Relaxed structures from a DFT study of a Si dangling bond (backed by three Si, a model of the Pb1 centre) near the interface of SiO2 on Si(001) (model 2)

They can include metastable forms and reference structures, such as a clean host or a free molecule. Learned potentials proposed many of the starting structures, and made any amorphous part.

A reaction's end (H7O84Si167, charge +1), relaxed in HSE06:
258
Lattice="12.1738 0 0 0 12.1738 0 0.0833 -0.0539 29.9199" pbc="T T T"
H 11.991 8.129 0.044
Si 9.001 6.882 0.265
Si 6.984 10.736 0.571
Si 4.101 5.249 0.68
O 7.829 7.92 0.696
Si 0.956 0.416 0.841
O 8.531 5.52 0.965
H 3.523 1.225 1.138
Si 10.051 2.992 1.111
O 3.875 6.796 1.081
Si 4.908 1.755 1.236
Si 0.01 4.082 1.226
Si 11.119 7.702 1.159
O 2.046 11.42 1.162
Si 10.941 11.628 1.315
O 2.977 9.093 1.898
Si 7.295 8.831 1.98
Si 6.133 0.054 2.246
Si 1.128 2.335 2.315
Si 8.713 4.548 2.279
Si 4.731 3.753 2.379
Si 3.533 7.647 2.43
Si 9.909 1.138 2.507
Si 12.046 6.022 2.506
Si 10.976 9.627 2.505
Si 2.509 10.554 2.471
Si 5.57 7.995 3.534
Si 6.72 4.249 3.568
Si 4.341 11.486 3.638
Si 7.92 0.648 3.662
Si 2.956 2.998 3.692
Si 1.791 6.672 3.721
Si 9.011 9.179 3.651
Si 10.251 5.442 3.848
Si 0.634 10.212 3.844
Si 11.643 1.805 3.889
Si 6.123 6.116 4.913
Si 3.67 1.157 4.989
Si 7.296 2.462 5.018
Si 4.931 9.709 5.04
Si 8.481 10.986 5.044
Si 2.382 4.828 5.061
Si 9.626 7.339 5.065
Si 0.039 12.097 5.141
Si 10.961 3.642 5.177
Si 1.212 8.42 5.185
Si 4.282 5.47 6.318
Si 1.887 0.554 6.426
Si 5.475 1.816 6.369
Si 9.103 3.021 6.443
Si 7.845 6.693 6.422
Si 11.491 7.878 6.446
Si 3.094 9.085 6.417
Si 6.695 10.351 6.426
Si 10.329 11.53 6.418
Si 0.61 4.261 6.496
Si 4.875 3.651 7.725
Si 6.087 0.003 7.754
Si 9.734 1.183 7.774
Si 1.244 2.389 7.777
Si 8.494 4.863 7.776
Si 12.135 6.08 7.826
Si 3.673 7.261 7.753
Si 7.272 8.521 7.781
Si 10.931 9.719 7.791
Si 2.475 10.912 7.782
Si 7.916 0.575 9.118
Si 11.581 1.769 9.123
Si 3.062 3.029 9.12
Si 6.681 4.24 9.131
Si 1.827 6.707 9.125
Si 5.457 7.908 9.139
Si 9.102 9.111 9.132
Si 0.615 10.324 9.119
Si 4.283 11.563 9.128
Si 10.313 5.452 9.161
Si 3.663 1.196 10.495
Si 7.284 2.381 10.467
Si 10.941 3.59 10.464
Si 2.438 4.867 10.457
Si 6.095 6.092 10.478
Si 9.723 7.309 10.493
Si 1.222 8.527 10.508
Si 4.864 9.749 10.493
Si 8.523 10.938 10.494
Si 12.192 12.125 10.512
Si 9.115 2.95 11.809
Si 0.597 4.243 11.783
Si 4.269 5.476 11.813
Si 6.691 10.363 11.839
Si 1.856 0.558 11.873
Si 5.482 1.783 11.866
Si 7.907 6.723 11.85
Si 11.541 7.932 11.852
Si 3.04 9.18 11.864
Si 10.361 11.495 11.868
Si 1.246 2.435 13.129
Si 8.499 4.815 13.082
Si 12.12 6.063 13.122
Si 3.686 7.33 13.134
Si 9.709 1.127 13.203
Si 4.903 3.651 13.166
Si 7.35 8.597 13.21
Si 10.98 9.716 13.318
Si 2.429 10.938 13.344
Si 6.031 12.119 13.26
Si 11.596 1.788 14.435
Si 1.798 6.735 14.365
Si 3.08 3.032 14.482
Si 6.742 4.257 14.515
Si 10.27 5.415 14.451
Si 5.517 7.956 14.498
Si 7.871 0.508 14.588
Si 9.133 9.162 14.691
Si 4.264 11.495 14.743
Si 0.6 10.341 14.759
Si 2.545 4.978 15.667
Si 7.4 2.433 15.837
Si 10.971 3.59 15.762
Si 6.358 6.198 15.792
Si 9.4 7.105 15.846
Si 3.663 1.282 15.945
Si 12.154 0.144 16.001
Si 1.157 8.341 15.96
Si 4.86 9.563 16.103
Si 8.49 10.979 16.145
O 7.87 6.649 16.409
Si 0.613 4.479 16.923
Si 4.228 6.03 16.996
Si 11.481 7.278 17.108
Si 10.107 0.271 17.226
Si 5.561 1.988 17.178
Si 9.351 2.593 17.166
Si 1.792 0.922 17.329
Si 3.212 8.211 17.267
Si 6.748 9.961 17.529
O 12.115 5.843 17.563
O 5.319 3.341 18.045
O 6.004 0.851 18.24
H 2.159 11.971 18.223
Si 1.467 3.014 18.491
O 11.326 8.054 18.517
O 9.128 3.354 18.628
Si 4.277 4.408 18.669
O 3 8.496 18.876
O 2.901 3.615 19.002
Si 6.021 11.612 19.004
O 9.942 10.164 19.147
Si 7.281 8.408 19.344
O 8.833 7.868 19.432
Si 10.504 11.659 19.385
O 6.261 7.136 19.489
Si 10.252 8.643 19.539
O 4.539 11.366 19.619
O 0.499 2.961 19.79
O 12.068 11.698 19.858
O 4.884 4.944 20.068
Si 8.914 3.207 20.229
O 7.066 11.706 20.242
O 7.905 1.985 20.514
Si 2.945 8.314 20.483
O 9.65 0.064 20.635
Si 5.389 6.366 20.634
H 7.05 9.227 20.555
O 2.339 0.029 20.795
O 10.33 2.889 20.931
O 1.452 7.889 20.936
Si 8.126 0.466 21.01
O 8.265 4.5 20.968
O 4.082 7.266 20.988
O 10.989 8.664 20.968
Si 3.655 11.262 20.958
Si 11.91 2.77 21.186
O 3.232 9.73 21.188
Si 0.764 12.123 21.165
Si 12.208 7.909 21.71
O 0.19 1.332 21.761
O 11.709 6.382 21.821
O 6.324 5.996 21.915
O 4.545 11.695 22.229
O 0.114 3.86 22.3
Si 7.359 4.798 22.287
O 0.661 11.012 22.31
H 7.945 0.328 22.458
O 6.601 3.432 22.745
Si 12.01 5.293 22.955
O 0.14 8.642 23.165
Si 0.066 10.211 23.55
O 8.265 5.233 23.568
O 4.986 1.567 23.727
O 1.159 5.788 23.719
Si 4.602 0.007 23.756
O 10.723 10.731 23.798
O 10.83 5.314 24.046
Si 6.117 2.648 24.071
O 3.152 11.929 24.432
Si 9.427 4.816 24.617
O 5.708 11.395 24.623
O 7.335 1.872 24.825
O 9.549 3.206 24.762
O 8.207 10.649 24.771
O 0.965 10.493 24.882
O 3.26 5.262 25.013
O 5.657 6.344 24.974
O 6.341 8.881 24.969
Si 9.719 11.124 24.99
O 5.469 3.734 25.066
O 9.668 0.558 25.194
Si 1.675 5.412 25.18
Si 6.727 10.399 25.346
Si 8.834 1.931 25.431
Si 4.763 5.101 25.491
Si 2.392 10.986 25.485
O 1.026 3.982 25.612
Si 6.061 7.604 25.894
O 3.312 9.718 25.885
O 9.189 5.493 26.079
O 1.285 6.62 26.2
O 10.285 10.232 26.236
O 2.914 2.416 26.642
O 0.464 1.579 26.84
Si 1.395 2.93 26.788
O 7.377 7.27 26.772
O 4.846 7.9 26.915
O 2.146 11.752 26.887
O 8.777 2.191 27.024
O 6.68 10.556 26.98
O 4.739 5.141 27.109
H 3.652 2.714 27.18
Si 8.269 6.032 27.292
Si 3.739 9 27.276
O 12.037 8.523 27.485
Si 11.228 9.919 27.465
Si 1.119 7.424 27.584
Si 0.936 0.266 27.682
O 7.305 4.818 27.776
O 2.43 8.308 27.926
O 12.014 11.246 27.861
O 5.445 2.914 28.099
O 1.128 3.731 28.149
Si 5.77 4.507 28.16
O 5.483 0.287 28.282
O 4.434 10.039 28.317
Si 5.833 10.871 28.35
O 9.309 0.138 28.532
Si 8.873 1.714 28.54
O 9.132 6.589 28.565
O 0.915 6.306 28.747
O 10.042 9.789 28.739
Si 5.854 1.663 29.054
O 1.28 0.742 29.188
O 7.453 1.769 29.295
Si 1.298 4.807 29.315
H 10.148 8.98 29.272
O 9.855 2.64 29.419
O 5.472 5.125 29.61
Si 9.343 11.196 29.716
O 2.859 4.741 29.782

A reaction's end (H7O84Si167, charge +1), relaxed in HSE06:
258
Lattice="12.1738 0 0 0 12.1738 0 0.0833 -0.0539 29.9199" pbc="T T T"
H 0 7.597 0.015
Si 8.943 6.887 0.228
H 11.949 8.369 0.161
Si 7.023 10.743 0.543
Si 4.088 5.248 0.671
O 7.773 7.899 0.681
Si 0.943 0.41 0.834
O 8.523 5.517 0.945
Si 10.037 2.985 1.112
O 3.855 6.792 1.083
H 3.521 1.212 1.156
Si 4.907 1.745 1.232
Si 12.172 4.074 1.228
O 2.032 11.415 1.168
Si 10.912 11.654 1.256
Si 10.954 7.649 1.367
O 2.961 9.088 1.899
Si 7.278 8.843 1.956
Si 6.151 0.045 2.221
Si 1.132 2.33 2.314
Si 8.7 4.549 2.262
Si 4.726 3.748 2.367
Si 3.539 7.651 2.431
Si 9.918 1.133 2.51
Si 12.081 5.99 2.548
Si 11.002 9.704 2.512
Si 2.521 10.56 2.472
Si 5.577 8.002 3.532
Si 6.713 4.25 3.56
Si 9.015 9.168 3.624
Si 4.361 11.489 3.624
Si 7.922 0.648 3.651
Si 2.958 2.998 3.689
Si 1.816 6.678 3.749
Si 10.232 5.437 3.848
Si 11.646 1.806 3.888
Si 0.661 10.222 3.865
Si 6.123 6.117 4.907
Si 3.676 1.154 4.981
Si 7.298 2.461 5.009
Si 4.933 9.713 5.035
Si 8.49 10.984 5.028
Si 2.392 4.82 5.072
Si 9.63 7.343 5.063
Si 0.045 12.106 5.149
Si 10.965 3.639 5.178
Si 1.217 8.423 5.202
Si 4.29 5.471 6.322
Si 1.897 0.557 6.428
Si 5.479 1.816 6.363
Si 9.101 3.022 6.439
Si 7.845 6.694 6.417
Si 3.104 9.089 6.423
Si 6.704 10.348 6.416
Si 10.332 11.528 6.413
Si 0.612 4.263 6.499
Si 11.492 7.878 6.45
Si 6.095 0.002 7.746
Si 4.881 3.649 7.725
Si 9.735 1.183 7.768
Si 1.248 2.39 7.778
Si 8.497 4.865 7.772
Si 12.138 6.08 7.829
Si 3.678 7.262 7.756
Si 7.275 8.522 7.778
Si 10.932 9.721 7.792
Si 2.481 10.915 7.785
Si 7.919 0.575 9.115
Si 11.583 1.768 9.12
Si 3.066 3.031 9.12
Si 6.685 4.241 9.13
Si 1.83 6.709 9.126
Si 5.462 7.909 9.139
Si 9.104 9.111 9.131
Si 0.619 10.325 9.119
Si 4.292 11.564 9.126
Si 10.314 5.452 9.161
Si 3.668 1.197 10.493
Si 7.288 2.381 10.466
Si 10.943 3.589 10.462
Si 2.441 4.868 10.457
Si 6.099 6.092 10.478
Si 9.725 7.309 10.493
Si 1.224 8.529 10.508
Si 4.869 9.75 10.492
Si 8.525 10.939 10.492
Si 12.193 12.126 10.511
Si 9.118 2.95 11.808
Si 0.6 4.243 11.781
Si 4.273 5.477 11.813
Si 6.694 10.364 11.839
Si 1.859 0.558 11.87
Si 5.485 1.784 11.864
Si 7.909 6.724 11.851
Si 11.544 7.933 11.851
Si 3.043 9.182 11.863
Si 10.363 11.495 11.867
Si 1.248 2.435 13.127
Si 8.502 4.814 13.081
Si 12.122 6.062 13.12
Si 3.689 7.332 13.133
Si 9.711 1.127 13.203
Si 4.906 3.652 13.165
Si 7.352 8.598 13.21
Si 10.982 9.717 13.318
Si 2.431 10.939 13.343
Si 6.033 12.121 13.259
Si 11.599 1.787 14.435
Si 10.272 5.414 14.45
Si 1.8 6.735 14.363
Si 3.082 3.033 14.481
Si 6.745 4.258 14.514
Si 5.519 7.958 14.498
Si 7.873 0.509 14.587
Si 9.134 9.162 14.691
Si 4.266 11.496 14.742
Si 0.602 10.342 14.758
Si 2.547 4.979 15.665
Si 7.402 2.434 15.837
Si 10.973 3.589 15.762
Si 6.359 6.199 15.791
Si 9.402 7.106 15.845
Si 3.664 1.283 15.944
Si 12.155 0.144 16
Si 1.158 8.341 15.957
Si 4.861 9.564 16.104
Si 8.49 10.979 16.144
O 7.872 6.649 16.406
Si 0.615 4.479 16.921
Si 4.23 6.031 16.995
Si 11.483 7.279 17.105
Si 10.107 0.271 17.223
Si 5.563 1.988 17.178
Si 9.353 2.593 17.168
Si 1.793 0.922 17.328
Si 3.212 8.212 17.267
Si 6.747 9.964 17.53
O 12.117 5.844 17.559
O 5.32 3.343 18.041
O 6.007 0.853 18.239
H 2.163 11.97 18.22
Si 1.468 3.014 18.491
O 11.328 8.057 18.511
O 9.133 3.351 18.631
Si 4.278 4.408 18.669
O 2.997 8.494 18.875
O 2.902 3.614 18.999
Si 6.021 11.616 19.006
O 9.945 10.165 19.143
Si 7.282 8.409 19.344
O 8.834 7.869 19.422
Si 10.505 11.661 19.382
O 6.26 7.138 19.489
Si 10.253 8.644 19.536
O 4.539 11.372 19.619
O 0.499 2.96 19.786
O 12.071 11.709 19.845
O 4.885 4.945 20.066
Si 8.917 3.208 20.233
O 7.07 11.708 20.241
O 7.91 1.984 20.518
Si 2.942 8.314 20.483
O 9.653 0.066 20.632
Si 5.389 6.367 20.634
H 7.056 9.229 20.555
O 2.338 0.028 20.795
O 10.335 2.899 20.936
O 1.45 7.893 20.939
Si 8.13 0.465 21.014
O 8.262 4.5 20.965
O 4.08 7.264 20.986
O 10.987 8.661 20.964
Si 3.655 11.264 20.96
Si 11.915 2.773 21.188
O 3.235 9.73 21.184
Si 0.761 12.123 21.162
Si 12.205 7.912 21.714
O 0.192 1.333 21.759
O 11.712 6.382 21.822
O 6.323 5.995 21.915
O 4.544 11.694 22.23
O 0.132 3.865 22.296
Si 7.356 4.794 22.287
O 0.643 11.001 22.291
H 7.951 0.324 22.46
O 6.599 3.429 22.746
Si 12.011 5.293 22.956
O 0.129 8.644 23.167
Si 12.23 10.216 23.549
O 8.263 5.226 23.568
O 4.99 1.565 23.723
O 1.147 5.799 23.739
Si 4.608 0.006 23.758
O 10.72 10.746 23.803
O 10.825 5.299 24.038
Si 6.117 2.647 24.075
O 3.161 11.938 24.439
Si 9.426 4.799 24.612
O 5.719 11.392 24.614
O 7.331 1.876 24.835
O 9.549 3.19 24.759
O 8.217 10.639 24.786
O 0.977 10.5 24.859
O 3.244 5.265 25.031
O 5.642 6.345 24.965
O 6.342 8.877 24.957
Si 9.732 11.107 25.024
O 5.455 3.734 25.062
O 9.661 0.547 25.226
Si 1.657 5.392 25.193
Si 6.733 10.394 25.344
Si 8.832 1.923 25.446
Si 4.754 5.103 25.49
Si 2.386 10.998 25.486
O 1.02 3.947 25.588
Si 6.058 7.604 25.883
O 3.307 9.73 25.89
O 9.189 5.477 26.074
O 10.315 10.206 26.239
O 1.249 6.562 26.253
O 2.882 2.425 26.724
Si 1.359 2.935 26.808
O 7.373 7.257 26.758
O 0.431 1.588 26.875
O 4.849 7.908 26.909
O 2.127 11.771 26.878
O 8.767 2.212 27.034
O 6.664 10.544 26.977
O 4.74 5.148 27.108
H 3.622 2.753 27.24
Si 8.267 6.024 27.277
Si 3.739 9.005 27.273
O 12.029 8.528 27.545
Si 1.096 7.449 27.583
Si 11.13 9.906 27.578
Si 0.905 0.251 27.69
O 7.303 4.818 27.78
O 2.435 8.293 27.916
O 12.008 11.23 27.885
O 5.428 2.918 28.101
O 1.059 3.821 28.117
Si 5.767 4.508 28.156
O 5.489 0.286 28.279
O 4.426 10.039 28.324
Si 5.831 10.865 28.352
O 9.278 0.142 28.52
Si 8.862 1.707 28.545
O 9.136 6.575 28.551
O 0.878 6.382 28.834
O 10.027 9.783 28.785
Si 5.85 1.664 29.049
O 1.283 0.746 29.191
O 7.443 1.798 29.303
Si 1.275 4.833 29.326
O 9.853 2.632 29.426
O 5.462 5.129 29.607
Si 9.385 11.084 29.598
O 2.843 4.756 29.762
